Relaxed structures from a DFT study of these cases:
- Hf(NO3)4 adsorbed on a full inhibitor layer of butanethiol (bound by BuSH → C4H9S* + ½ H2; 5.7 per nm²) on bare Ru(0001)
- the reaction Hf(NO3)4 → HfN4O12* (with its ring open) at a full inhibitor layer of butanethiol (bound by BuSH → C4H9S* + ½ H2; 5.7 per nm²) on bare Ru(0001)
- the reaction [C4H9S]* + Hf(NO3)4 → NO3* + [C4H9S]Hf(NO3)3 at a full inhibitor layer of butanethiol (bound by BuSH → C4H9S* + ½ H2; 5.7 per nm²) on bare Ru(0001)
- Hf(NO3)4 adsorbed on a full inhibitor layer of butanethiol (bound by BuSH → C4H9S* + ½ H2; 5.7 per nm²), less one molecule per cell, on bare Ru(0001)
- the reaction Hf(NO3)4 → HfN4O12* (with its ring open) at a full inhibitor layer of butanethiol (bound by BuSH → C4H9S* + ½ H2; 5.7 per nm²), less one molecule per cell, on bare Ru(0001)
- the reaction [C4H9S]* + Hf(NO3)4 → NO3* + [C4H9S]Hf(NO3)3 at a full inhibitor layer of butanethiol (bound by BuSH → C4H9S* + ½ H2; 5.7 per nm²), less one molecule per cell, on bare Ru(0001)

They can include metastable forms and reference structures, such as a clean host or a free molecule. Learned potentials proposed many of the starting structures, and made any amorphous part.

A slab (C36H81HfN4O12Ru100S9), relaxed in r2SCAN+rVV10 with the first 50 atoms held:
243
Lattice="13.485 0 0 -6.7425 11.6784 0 0 0 32.5" pbc="T T F"
Ru 0 1.557 6
Ru 2.697 1.557 6
Ru 5.394 1.557 6
Ru 8.091 1.557 6
Ru 10.788 1.557 6
Ru -1.349 3.893 6
Ru 1.348 3.893 6
Ru 4.045 3.893 6
Ru 6.742 3.893 6
Ru 9.439 3.893 6
Ru -2.697 6.229 6
Ru 0 6.229 6
Ru 2.697 6.229 6
Ru 5.394 6.229 6
Ru 8.091 6.229 6
Ru -4.046 8.564 6
Ru -1.349 8.564 6
Ru 1.348 8.564 6
Ru 4.045 8.564 6
Ru 6.742 8.564 6
Ru -5.394 10.9 6
Ru -2.697 10.9 6
Ru 0 10.9 6
Ru 2.697 10.9 6
Ru 5.394 10.9 6
Ru 1.348 0.779 8.126
Ru 4.045 0.779 8.126
Ru 6.742 0.779 8.126
Ru 9.439 0.779 8.126
Ru 12.136 0.779 8.126
Ru 0 3.114 8.126
Ru 2.697 3.114 8.126
Ru 5.394 3.114 8.126
Ru 8.091 3.114 8.126
Ru 10.788 3.114 8.126
Ru -1.349 5.45 8.126
Ru 1.348 5.45 8.126
Ru 4.045 5.45 8.126
Ru 6.742 5.45 8.126
Ru 9.439 5.45 8.126
Ru -2.697 7.786 8.126
Ru 0 7.786 8.126
Ru 2.697 7.786 8.126
Ru 5.394 7.786 8.126
Ru 8.091 7.786 8.126
Ru -4.046 10.121 8.126
Ru -1.349 10.121 8.126
Ru 1.348 10.121 8.126
Ru 4.045 10.121 8.126
Ru 6.742 10.121 8.126
Ru -0.008 1.545 10.248
Ru 2.679 1.56 10.218
Ru 5.411 1.554 10.233
Ru 8.091 1.559 10.245
Ru 10.782 1.555 10.235
Ru -1.354 3.899 10.235
Ru 4.037 3.903 10.243
Ru 9.437 3.899 10.245
Ru -2.694 6.235 10.238
Ru 2.695 6.221 10.247
Ru 5.409 6.224 10.217
Ru 1.342 8.547 10.24
Ru -1.334 8.562 10.221
Ru -5.407 10.896 10.237
Ru -2.705 10.879 10.228
Ru -0.007 10.903 10.236
Ru 2.704 10.9 10.237
Ru 1.343 3.911 10.257
Ru 6.745 3.9 10.257
Ru 0.014 6.224 10.256
Ru 8.082 6.227 10.253
Ru -4.06 8.585 10.254
Ru 4.04 8.554 10.253
Ru 6.732 8.573 10.255
Ru 5.411 10.895 10.294
Ru 4.015 0.792 12.238
Ru 6.75 0.743 12.318
Ru 1.318 0.764 12.309
Ru 9.413 0.781 12.294
Ru 12.111 0.814 12.322
Ru 2.716 3.036 12.298
Ru 0.001 3.126 12.3
Ru 5.389 3.103 12.302
Ru 10.762 3.122 12.3
Ru 8.054 3.153 12.331
Ru -1.352 5.449 12.318
Ru 6.729 5.414 12.345
Ru 4.059 5.478 12.3
Ru 9.496 5.496 12.318
Ru -2.704 7.809 12.27
Ru -0.018 7.809 12.326
Ru 2.664 7.788 12.321
Ru 5.396 7.783 12.281
Ru 8.125 7.805 12.322
Ru -4.043 10.126 12.31
Ru 1.354 10.13 12.278
Ru 4.033 10.1 12.304
Ru -1.362 10.157 12.335
Ru 1.414 5.398 12.618
Ru 6.718 10.102 12.588
S 10.589 1.652 14.053
S 3.984 2.167 14.074
S -0.15 4.547 14.101
S -3.891 7.093 14.095
S 1.243 8.678 14.068
S 5.456 8.973 14.211
N -1.238 10.929 14.211
O 6.366 0.228 14.35
S 7.609 4.404 14.277
S 3.057 5.197 14.343
S -5.646 11.271 14.28
H -0.492 1.164 15.151
H 7.166 7.6 15.21
O -1.892 10.622 15.189
H 1.752 11.067 15.305
H 5.522 4.134 15.445
H 3.416 7.372 15.365
H 8.727 2.019 15.461
H -2.064 6.659 15.522
H -2.495 8.391 15.545
C -0.101 0.24 15.576
H 3.104 0.614 15.65
C -2.884 7.374 15.631
C 6.241 8.015 15.612
H 5.831 11.187 15.584
C 3.253 1.692 15.715
C 9.77 1.797 15.694
H 2.291 2.201 15.692
H 6.568 2.722 15.668
C 6.542 3.815 15.662
C 2.93 6.448 15.675
C 0.308 4.097 15.836
H 1.401 4.07 15.808
H 1.864 6.648 15.776
H 5.533 7.196 15.752
C 0.866 9.21 15.825
H -0.205 9.402 15.821
H -0.061 3.076 15.951
H 9.827 0.796 16.111
C 1.685 10.43 16.191
H 10.148 3.818 16.336
H 3.827 10.763 16.335
H 3.363 9.099 16.387
H 1.06 8.364 16.484
H 11.482 2.71 16.606
C 10.391 2.794 16.642
H 0.035 6.046 16.747
C 3.071 10.088 16.749
H 4.372 3.114 16.849
H 9.201 6.247 16.806
H 7.328 9.448 16.771
H 4.985 1.463 16.948
C 4.077 2.07 16.926
C 7.096 4.432 16.94
H -1.307 4.932 16.949
C -0.218 4.996 16.931
H 6.978 5.519 16.884
H 4.572 5.764 16.901
C -3.698 7.169 16.886
C 6.438 8.822 16.877
H 1.111 11.001 16.931
C 0.498 0.437 16.954
H 1.073 1.36 16.973
H 8.174 4.253 16.985
C 3.483 5.872 16.969
H -4.4 7.999 16.986
H 5.589 9.493 17.02
H 3.097 4.855 17.103
H -5.542 11.317 17.191
O -3.563 10.317 17.542
H 12.232 1.335 17.824
C 12.921 0.518 18.048
H -2.173 6.207 18.028
H 7.409 7.259 18.003
H 5.575 11.287 18.043
C 9.907 2.489 18.06
H 8.817 2.56 18.106
C -2.791 7.098 18.111
H 3.592 7.699 18.083
H -2.075 7.925 18.108
C 6.573 7.948 18.123
O -1.532 10.928 18.072
H 2.838 0.865 18.203
C 3.271 1.863 18.215
H 2.418 2.551 18.207
H 6.51 2.81 18.223
C 6.448 3.903 18.214
H 5.385 4.146 18.201
H 1.453 4.549 18.189
C 3.109 6.725 18.176
H 2.034 6.936 18.171
H 5.678 7.329 18.223
H 10.132 1.443 18.284
C 0.364 4.545 18.274
C 3.114 10.125 18.27
N -2.658 10.384 18.337
H 0.087 3.496 18.434
H 2.995 11.152 18.619
H 2.309 9.52 18.692
H 4.062 9.758 18.666
H 10.392 4.429 18.892
O 0.203 8.738 19.005
C 10.551 3.372 19.112
H 11.627 3.198 19.153
H 0.15 6.456 19.305
H 7.683 9.382 19.303
C 0.031 0.727 19.436
C -3.549 7.049 19.428
C 6.784 8.768 19.388
O 7.351 0.312 19.497
H 4.98 1.486 19.51
H 0.559 1.68 19.507
C 4.045 2.05 19.515
C 7.057 4.454 19.493
C -0.04 5.392 19.474
H 6.981 5.542 19.538
C 3.496 6.098 19.507
H 9.268 6.186 19.468
O -2.734 9.899 19.516
H 8.111 4.189 19.582
H 3.022 5.122 19.64
H 4.576 5.951 19.589
H -4.145 7.945 19.577
H 5.941 9.434 19.584
H 4.294 3.094 19.702
H -1.097 5.279 19.711
H -5.997 11.618 19.683
Hf -0.519 10.112 19.904
H 10.146 3.165 20.102
H 12.735 0.723 20.199
H 3.18 6.733 20.336
H -2.855 6.978 20.269
H 6.904 8.123 20.26
H 3.453 1.698 20.362
H 6.545 4.048 20.368
H 0.523 5.082 20.357
N 8.182 0.148 20.48
O 9.027 0.953 20.749
O 1.275 10.73 21.108
O -1.131 9.102 21.705
O -1.522 11.232 21.811
N -1.62 10.111 22.391
O -2.111 9.943 23.468

A slab (C32H72HfN4O12Ru100S8), relaxed in r2SCAN+rVV10 with the first 50 atoms held:
229
Lattice="13.485 0 0 -6.7425 11.6784 0 0 0 32.5" pbc="T T F"
Ru 0 1.557 6
Ru 2.697 1.557 6
Ru 5.394 1.557 6
Ru 8.091 1.557 6
Ru 10.788 1.557 6
Ru -1.349 3.893 6
Ru 1.348 3.893 6
Ru 4.045 3.893 6
Ru 6.742 3.893 6
Ru 9.439 3.893 6
Ru -2.697 6.229 6
Ru 0 6.229 6
Ru 2.697 6.229 6
Ru 5.394 6.229 6
Ru 8.091 6.229 6
Ru -4.046 8.564 6
Ru -1.349 8.564 6
Ru 1.348 8.564 6
Ru 4.045 8.564 6
Ru 6.742 8.564 6
Ru -5.394 10.9 6
Ru -2.697 10.9 6
Ru 0 10.9 6
Ru 2.697 10.9 6
Ru 5.394 10.9 6
Ru 1.348 0.779 8.126
Ru 4.045 0.779 8.126
Ru 6.742 0.779 8.126
Ru 9.439 0.779 8.126
Ru 12.136 0.779 8.126
Ru 0 3.114 8.126
Ru 2.697 3.114 8.126
Ru 5.394 3.114 8.126
Ru 8.091 3.114 8.126
Ru 10.788 3.114 8.126
Ru -1.349 5.45 8.126
Ru 1.348 5.45 8.126
Ru 4.045 5.45 8.126
Ru 6.742 5.45 8.126
Ru 9.439 5.45 8.126
Ru -2.697 7.786 8.126
Ru 0 7.786 8.126
Ru 2.697 7.786 8.126
Ru 5.394 7.786 8.126
Ru 8.091 7.786 8.126
Ru -4.046 10.121 8.126
Ru -1.349 10.121 8.126
Ru 1.348 10.121 8.126
Ru 4.045 10.121 8.126
Ru 6.742 10.121 8.126
Ru 5.387 1.559 10.239
Ru 8.092 1.553 10.243
Ru 10.789 1.559 10.234
Ru -1.359 3.891 10.242
Ru 6.737 3.9 10.249
Ru -2.707 6.242 10.229
Ru -0.006 6.225 10.232
Ru -4.047 8.569 10.236
Ru 4.053 8.563 10.234
Ru -2.7 10.906 10.233
Ru 0.004 10.906 10.249
Ru 2.703 10.904 10.235
Ru 0.006 1.545 10.256
Ru 2.684 1.561 10.257
Ru 1.359 3.884 10.253
Ru 4.042 3.89 10.259
Ru 9.445 3.895 10.255
Ru 2.697 6.23 10.264
Ru 5.4 6.234 10.251
Ru 8.092 6.231 10.253
Ru -1.356 8.557 10.256
Ru 1.355 8.556 10.252
Ru 6.744 8.565 10.26
Ru -5.388 10.907 10.251
Ru 5.395 10.902 10.263
Ru 1.351 0.778 12.301
Ru 4.031 0.768 12.315
Ru 6.78 0.78 12.318
Ru 9.451 0.767 12.306
Ru 0.009 3.118 12.314
Ru 5.406 3.101 12.319
Ru 10.787 3.098 12.325
Ru 8.085 3.159 12.31
Ru -1.354 5.447 12.29
Ru 4.04 5.42 12.327
Ru 9.425 5.427 12.321
Ru 1.322 5.469 12.309
Ru 6.745 5.465 12.286
Ru -2.696 7.765 12.327
Ru 0.002 7.8 12.322
Ru 2.703 7.772 12.328
Ru 5.43 7.768 12.339
Ru 8.07 7.791 12.335
Ru -4.037 10.131 12.303
Ru -1.34 10.116 12.307
Ru 1.344 10.133 12.318
Ru 4.048 10.121 12.316
Ru 6.762 10.16 12.287
Ru 12.177 0.748 12.351
Ru 2.697 3.141 12.365
S 5.374 1.504 14.039
S 4.071 8.569 14.011
S 10.731 1.535 14.076
S -0.175 4.623 14.061
S -4.086 8.614 14.068
S 0.01 9.326 14.052
S 3.551 4.294 14.32
S 8.631 4.377 14.269
H 6.982 6.147 14.773
H -4.339 11.373 14.799
H -5.911 10.645 14.965
H 2.313 6.186 15.222
C 7.339 5.243 15.283
H 8.77 1.55 15.416
H -1.969 3.997 15.437
H 6.5 4.551 15.388
C -4.964 10.8 15.5
C 9.785 1.216 15.65
H 1.437 1.815 15.573
H 3.678 1.815 15.645
C 2.567 5.193 15.603
H 5.112 10.675 15.571
H 9.784 0.127 15.732
C 4.67 1.369 15.741
C -1.019 4.473 15.685
H 1.644 4.631 15.743
H -1.836 6.447 15.696
C -4.307 9.458 15.724
H -0.12 1.045 15.778
C 4.079 8.817 15.834
H 4.555 0.294 15.91
C 0.045 9.117 15.88
H 0.78 8.331 16.072
H -0.944 8.735 16.144
H 3.066 9.158 16.07
H -3.3 9.545 16.143
H -0.227 11.217 16.12
H 6.118 9.375 16.192
C 0.821 1.264 16.293
H -0.418 3.793 16.294
C -1.218 5.816 16.349
H 4.231 7.829 16.272
C 5.124 9.83 16.271
H -4.894 8.782 16.352
H 1.408 10.685 16.403
H -0.25 6.319 16.458
H 8.807 6.285 16.452
H 5.55 3.114 16.614
C 7.977 5.586 16.619
C 0.361 10.423 16.584
H 10.412 2.967 16.711
H 4.337 5.678 16.729
C -5.233 11.653 16.73
H 6.5 1.651 16.847
C 5.477 2.042 16.829
C 10.343 1.891 16.883
C 3.346 5.244 16.902
H 8.424 4.676 17.041
H 11.357 1.535 17.089
H 0.603 1.919 17.135
H 2.451 0.2 17.244
H 6.504 7.051 17.194
H 3.518 4.222 17.26
H -5.858 11.108 17.444
H -2.815 5.122 17.608
C 6.993 6.168 17.625
C -1.87 5.663 17.72
H 2.57 7.091 17.68
C 4.871 10.32 17.697
H 3.862 10.745 17.743
H 6.198 5.435 17.802
H -2.778 7.63 17.758
H 8.486 2.155 17.931
H 5.553 11.148 17.918
H 1.572 5.694 18.036
C 2.611 6.037 17.979
C 9.449 1.659 18.101
H 3.781 2.203 18.147
C 0.085 10.374 18.087
H 9.224 0.591 18.204
C 4.813 1.829 18.189
H -0.964 10.103 18.254
H 4.732 0.756 18.389
H -1.231 5.044 18.359
C -2.13 7.008 18.381
H -1.198 7.555 18.539
H 0.873 8.387 18.511
H 0.206 11.385 18.491
H 4.342 8.404 18.58
H 2.048 9.684 18.707
H 8.386 7.335 18.814
H 6.043 8.849 18.761
C 5.024 9.239 18.756
C 0.996 9.418 18.846
C 7.659 6.529 18.945
O -3.675 9.764 18.945
O 0.824 3.48 18.984
H 5.625 3.588 19.165
C 5.556 2.51 19.329
H 10.299 3.244 19.314
C 3.263 5.902 19.348
H 4.317 6.189 19.313
H 6.573 2.122 19.422
C 10.085 2.174 19.385
H 8.189 5.666 19.359
H -2.617 6.897 19.351
O 0.263 1.422 19.546
H 11.032 1.661 19.573
N 0.939 2.523 19.699
H 3.209 4.869 19.698
H 6.931 6.858 19.689
N -4.27 10.498 19.683
H 4.819 9.631 19.753
H 0.788 9.441 19.917
O -5.514 10.34 20.015
H 2.771 6.531 20.091
H 9.437 2.016 20.249
O -3.752 11.557 20.227
H 5.048 2.349 20.281
O 1.751 2.46 20.704
Hf 1.157 0.438 21.285
O 5.878 11.311 21.458
N 12.19 0.591 22.222
O -0.361 1.449 22.495
O 11.071 0.675 22.614
O 2.529 1.016 22.869
O -5.117 10.743 22.912
N -4.302 11.566 23.504
O -3.707 11.313 24.499

A slab (C32H72Ru100S8), relaxed in r2SCAN+rVV10 with the first 50 atoms held:
212
Lattice="13.485 0 0 -6.7425 11.6784 0 0 0 27.5" pbc="T T F"
Ru 0 1.557 6
Ru 2.697 1.557 6
Ru 5.394 1.557 6
Ru 8.091 1.557 6
Ru 10.788 1.557 6
Ru -1.349 3.893 6
Ru 1.348 3.893 6
Ru 4.045 3.893 6
Ru 6.742 3.893 6
Ru 9.439 3.893 6
Ru -2.697 6.229 6
Ru 0 6.229 6
Ru 2.697 6.229 6
Ru 5.394 6.229 6
Ru 8.091 6.229 6
Ru -4.046 8.564 6
Ru -1.349 8.564 6
Ru 1.348 8.564 6
Ru 4.045 8.564 6
Ru 6.742 8.564 6
Ru -5.394 10.9 6
Ru -2.697 10.9 6
Ru 0 10.9 6
Ru 2.697 10.9 6
Ru 5.394 10.9 6
Ru 1.348 0.779 8.126
Ru 4.045 0.779 8.126
Ru 6.742 0.779 8.126
Ru 9.439 0.779 8.126
Ru 12.136 0.779 8.126
Ru 0 3.114 8.126
Ru 2.697 3.114 8.126
Ru 5.394 3.114 8.126
Ru 8.091 3.114 8.126
Ru 10.788 3.114 8.126
Ru -1.349 5.45 8.126
Ru 1.348 5.45 8.126
Ru 4.045 5.45 8.126
Ru 6.742 5.45 8.126
Ru 9.439 5.45 8.126
Ru -2.697 7.786 8.126
Ru 0 7.786 8.126
Ru 2.697 7.786 8.126
Ru 5.394 7.786 8.126
Ru 8.091 7.786 8.126
Ru -4.046 10.121 8.126
Ru -1.349 10.121 8.126
Ru 1.348 10.121 8.126
Ru 4.045 10.121 8.126
Ru 6.742 10.121 8.126
Ru 2.686 1.551 10.222
Ru 5.405 1.565 10.248
Ru 8.098 1.561 10.248
Ru 10.787 1.56 10.224
Ru -1.349 3.898 10.241
Ru 0.003 6.232 10.23
Ru 5.398 6.234 10.235
Ru 8.083 6.228 10.242
Ru -4.046 8.569 10.231
Ru -1.348 8.558 10.25
Ru 4.057 8.57 10.237
Ru 6.739 8.566 10.238
Ru -2.703 10.898 10.245
Ru 2.704 10.896 10.236
Ru 5.395 10.907 10.247
Ru 0.006 1.56 10.264
Ru 1.343 3.892 10.259
Ru 4.055 3.887 10.25
Ru 6.754 3.889 10.27
Ru 9.428 3.874 10.28
Ru -2.691 6.228 10.265
Ru 2.699 6.238 10.255
Ru 1.354 8.557 10.262
Ru -5.391 10.908 10.258
Ru 0.007 10.915 10.257
Ru 1.344 0.781 12.295
Ru 4.028 0.782 12.288
Ru 6.731 0.787 12.33
Ru 9.467 0.796 12.293
Ru 12.169 0.751 12.284
Ru 0.012 3.078 12.338
Ru 2.677 3.117 12.32
Ru 5.389 3.104 12.337
Ru 10.842 3.119 12.321
Ru 4.061 5.429 12.311
Ru -1.326 5.493 12.318
Ru 1.371 5.473 12.316
Ru 6.754 5.462 12.31
Ru 9.442 5.462 12.301
Ru -2.694 7.766 12.325
Ru -0.006 7.818 12.312
Ru 2.706 7.793 12.327
Ru 5.428 7.783 12.321
Ru 8.093 7.806 12.299
Ru -1.339 10.103 12.301
Ru 1.355 10.112 12.307
Ru -4.058 10.17 12.342
Ru 4.063 10.159 12.319
Ru 6.748 10.171 12.286
Ru 8.134 3.096 12.618
S 2.699 4.661 14.035
S -4.069 8.548 14.036
S 4.144 8.641 14.044
S 5.283 1.483 14.091
S -1.392 4.024 14.073
S -0.026 9.37 14.119
S 7.85 4.816 14.197
S 9.266 1.786 14.337
H 6.417 10.099 14.964
H 5.108 11.197 15.326
H 7.416 0.605 15.44
H 3.358 1.059 15.45
H 0.524 7.43 15.436
H 5.867 4.493 15.495
H -1.201 7.823 15.51
H -2.196 11.428 15.547
H 2.191 11.385 15.46
C 8.488 0.693 15.623
C 4.416 0.835 15.61
H -2.677 5.29 15.621
C -0.193 8.241 15.588
H 7.025 3.177 15.74
C -2.165 4.331 15.726
C 6.914 4.261 15.705
C -4.583 8.084 15.746
C 5.634 10.314 15.709
H 10.57 3.541 15.832
H 9.155 7.023 15.82
H 7.812 8.172 15.755
C 4.672 9.143 15.758
C 2.648 4.514 15.864
H 3.278 3.657 16.113
H 1.611 4.27 16.105
H 2.561 6.641 16.154
H 5.126 8.252 16.204
H 4.169 5.965 16.278
H 3.747 9.376 16.293
C 3.121 5.783 16.544
H -0.456 5.146 16.743
H -2.856 8.929 16.717
C -3.944 8.907 16.845
H -4.286 9.945 16.775
C 4.936 1.403 16.913
H 4.799 2.49 16.932
H -0.601 3.393 16.857
C -1.175 4.327 16.869
H 7.303 6.019 16.879
C 0.044 8.994 16.879
H 1.066 9.39 16.881
H -0.619 9.869 16.924
H -6.449 11.419 16.876
H 6.014 1.232 16.994
C 8.83 1.247 16.996
H 9.902 1.478 17.028
C 7.426 4.933 16.962
C 6.298 10.627 17.048
H 8.321 2.206 17.148
H 8.504 4.749 17.063
H 6.859 9.751 17.389
H 11.484 0.246 17.809
H 3.15 0.926 18.013
H 0.474 7.238 18.04
H 2.308 11.051 18.021
H 7.434 0.031 18.105
C 8.493 0.307 18.148
C 4.231 0.771 18.11
H 5.638 4.662 18.126
C 2.97 5.711 18.061
H -1.201 7.744 18.117
C -0.17 8.122 18.112
C 5.329 11.064 18.139
H -2.358 11.366 18.076
C 6.707 4.438 18.214
C -1.886 4.469 18.214
H -2.463 5.402 18.219
C -4.294 8.323 18.214
H 6.782 3.347 18.27
H 10.866 3.659 18.314
H 1.912 5.573 18.311
H -3.853 7.323 18.298
H 8.107 8.17 18.271
H 3.482 4.819 18.44
H 3.022 7.855 18.368
H 4.629 10.267 18.402
H 4.587 7.068 18.56
C 3.515 6.955 18.748
H 5.858 11.35 19.052
H -4.323 10.176 19.336
C 4.717 1.321 19.444
H -0.326 3.535 19.393
C -0.927 4.448 19.395
H -0.24 5.297 19.355
C 0.121 8.865 19.409
C -3.844 9.194 19.377
H -2.763 9.353 19.355
C 8.815 0.921 19.503
H 4.545 2.399 19.511
C 7.264 5.054 19.49
H 7.153 6.141 19.485
H 1.167 9.176 19.455
H -0.489 9.77 19.49
H 9.882 1.149 19.584
H 5.79 1.152 19.57
H 8.268 1.857 19.648
H 8.33 4.834 19.594
H 3.365 6.923 19.829
H 8.554 0.25 20.325
H 4.204 0.847 20.282
H -1.458 4.497 20.347
H -0.084 8.245 20.284
H -4.092 8.737 20.336
H 6.755 4.67 20.376

A slab (C32H72HfN4O12Ru100S8), relaxed in r2SCAN+rVV10 with the first 50 atoms held:
229
Lattice="13.485 0 0 -6.7425 11.6784 0 0 0 32.5" pbc="T T F"
Ru 0 1.557 6
Ru 2.697 1.557 6
Ru 5.394 1.557 6
Ru 8.091 1.557 6
Ru 10.788 1.557 6
Ru -1.349 3.893 6
Ru 1.348 3.893 6
Ru 4.045 3.893 6
Ru 6.742 3.893 6
Ru 9.439 3.893 6
Ru -2.697 6.229 6
Ru 0 6.229 6
Ru 2.697 6.229 6
Ru 5.394 6.229 6
Ru 8.091 6.229 6
Ru -4.046 8.564 6
Ru -1.349 8.564 6
Ru 1.348 8.564 6
Ru 4.045 8.564 6
Ru 6.742 8.564 6
Ru -5.394 10.9 6
Ru -2.697 10.9 6
Ru 0 10.9 6
Ru 2.697 10.9 6
Ru 5.394 10.9 6
Ru 1.348 0.779 8.126
Ru 4.045 0.779 8.126
Ru 6.742 0.779 8.126
Ru 9.439 0.779 8.126
Ru 12.136 0.779 8.126
Ru 0 3.114 8.126
Ru 2.697 3.114 8.126
Ru 5.394 3.114 8.126
Ru 8.091 3.114 8.126
Ru 10.788 3.114 8.126
Ru -1.349 5.45 8.126
Ru 1.348 5.45 8.126
Ru 4.045 5.45 8.126
Ru 6.742 5.45 8.126
Ru 9.439 5.45 8.126
Ru -2.697 7.786 8.126
Ru 0 7.786 8.126
Ru 2.697 7.786 8.126
Ru 5.394 7.786 8.126
Ru 8.091 7.786 8.126
Ru -4.046 10.121 8.126
Ru -1.349 10.121 8.126
Ru 1.348 10.121 8.126
Ru 4.045 10.121 8.126
Ru 6.742 10.121 8.126
Ru 2.693 1.552 10.245
Ru 5.401 1.561 10.243
Ru 8.093 1.569 10.212
Ru 10.79 1.569 10.205
Ru 1.349 3.89 10.239
Ru -0.004 6.228 10.212
Ru 2.691 6.227 10.22
Ru 5.401 6.236 10.225
Ru 8.082 6.231 10.239
Ru -4.041 8.566 10.239
Ru -1.347 8.559 10.238
Ru 1.339 8.566 10.226
Ru 4.057 8.575 10.229
Ru 0.006 10.915 10.245
Ru 0.008 1.554 10.264
Ru -1.357 3.889 10.253
Ru 4.057 3.881 10.253
Ru 6.746 3.889 10.262
Ru 9.429 3.88 10.283
Ru -2.693 6.227 10.265
Ru 6.746 8.593 10.267
Ru -5.401 10.903 10.298
Ru -2.701 10.899 10.254
Ru 2.731 10.877 10.262
Ru 5.392 10.885 10.282
Ru 9.406 0.833 12.229
Ru 1.379 0.81 12.33
Ru 4.058 0.772 12.305
Ru 6.735 0.794 12.302
Ru 0.001 3.117 12.312
Ru 2.683 3.144 12.299
Ru 5.397 3.099 12.328
Ru -1.327 5.502 12.316
Ru 1.392 5.462 12.281
Ru 4.059 5.452 12.289
Ru 6.747 5.469 12.298
Ru 9.437 5.472 12.303
Ru 5.453 7.746 12.294
Ru -2.689 7.768 12.323
Ru 0.003 7.794 12.297
Ru 2.671 7.767 12.255
Ru 8.125 7.801 12.302
Ru -4.029 10.135 12.336
Ru -1.309 10.1 12.306
Ru 1.347 10.127 12.301
Ru 12.14 0.756 12.353
Ru 10.836 3.127 12.358
Ru 6.795 10.143 12.432
Ru 4.019 10.162 12.54
Ru 8.094 3.127 12.568
S 4.017 8.277 13.94
S 5.401 1.312 14.117
S -1.309 4.042 14.077
S 2.672 4.687 14.054
S -4.016 8.468 14.09
S 0.017 9.271 14.067
N 11.722 0.386 14.193
S 9.262 1.942 14.224
S 7.799 4.805 14.201
O 4.231 11.041 14.418
O 6.899 10.295 14.509
O 1.277 1.189 14.626
O 12.165 0.921 15.297
N 2.312 1.18 15.404
O 3.105 2.069 15.448
H 2.118 11.559 15.364
H 5.836 4.394 15.526
H -0.568 11.259 15.543
C 8.64 0.915 15.637
H 10.342 4.133 15.566
H 9.063 6.695 15.595
H -0.403 7.545 15.648
H -2.327 11.341 15.554
C 5.324 0.248 15.668
H 7.566 1.049 15.668
H 7.016 3.088 15.678
C 6.892 4.17 15.7
C 1.921 4.782 15.734
H 1.368 5.726 15.732
C 8.981 7.774 15.742
C -2.082 3.952 15.755
H 1.203 3.957 15.758
H 5.562 6.869 15.773
H 7.927 8.041 15.825
C 3.899 8.206 15.76
C -0.391 8.632 15.753
H 3.072 7.515 15.94
H -1.411 8.982 15.899
H 11.549 2.907 16.02
Hf -6.507 11.407 16.013
H 3.623 9.209 16.09
O 2.368 0.135 16.155
H 5.946 8.518 16.17
C 5.212 7.732 16.35
H -1.764 5.91 16.604
H 3.713 5.435 16.715
H 1.545 8.827 16.688
H 10.405 1.346 16.775
C -1.531 4.862 16.828
H -2.665 7.946 16.823
C 9.324 1.33 16.928
H 3.382 3.724 16.896
C 2.912 4.709 16.875
H -0.445 4.77 16.89
C -3.704 8.256 16.934
C 0.505 9.096 16.881
C 5.378 0.986 16.994
H 4.76 1.883 16.967
H 8.516 4.668 17.008
C 7.426 4.772 16.984
H 7.223 5.845 17.009
H -3.714 9.35 16.981
H 0.479 10.185 16.959
O 0.207 1.781 17.092
H 6.399 1.323 17.188
H 9.03 2.353 17.192
O 7.417 9.848 17.531
O 5.546 10.892 17.654
C 5.126 7.372 17.847
H 2.652 11.066 17.836
H 5.001 6.293 17.946
H -2.887 11.561 18.039
C 9.025 0.388 18.089
H 10.265 4.525 18.128
H -1.303 10.815 18.111
C 4.92 0.1 18.154
H 7.944 0.289 18.23
H 7.107 3.04 18.217
H 5.734 4.115 18.15
C 6.828 4.098 18.218
H 1.284 4.364 18.224
C -2.128 4.453 18.178
C 2.196 4.963 18.201
H 1.879 6.01 18.246
H 0.237 7.392 18.167
C -4.243 7.673 18.244
H 8.151 7.667 18.215
C 0.03 8.467 18.193
H -1.059 8.553 18.246
N 0.581 1.649 18.338
H 9.552 6.627 18.325
H 6.088 7.592 18.313
H 3.032 7.721 18.272
N 6.412 10.159 18.272
H -1.893 3.4 18.352
H 4.038 9.14 18.545
O 1.148 0.588 18.641
C 4.009 8.053 18.627
O 0.356 2.551 19.124
H -1.801 6.348 19.192
H 10.756 0.927 19.274
C -1.606 5.284 19.341
C 9.671 0.861 19.384
H 3.277 3.548 19.421
C 3.027 4.611 19.426
C 0.633 9.093 19.444
H 1.722 9.079 19.423
H -4.162 9.486 19.417
O 6.299 9.811 19.407
C 5.165 0.756 19.506
C 7.28 4.736 19.524
H -0.53 5.146 19.458
H 3.959 5.179 19.472
C -3.794 8.459 19.468
H 4.648 1.716 19.569
H 8.368 4.696 19.624
H 6.984 5.785 19.58
H -2.705 8.495 19.552
H 0.319 10.134 19.551
H 6.229 0.944 19.676
H 9.301 1.851 19.665
H 4.073 7.803 19.687
H 9.46 0.177 20.208
H 4.799 0.13 20.321
H 2.469 4.808 20.343
H -2.08 4.985 20.278
H 0.308 8.556 20.338
H 6.848 4.218 20.382
H -4.179 8.009 20.386
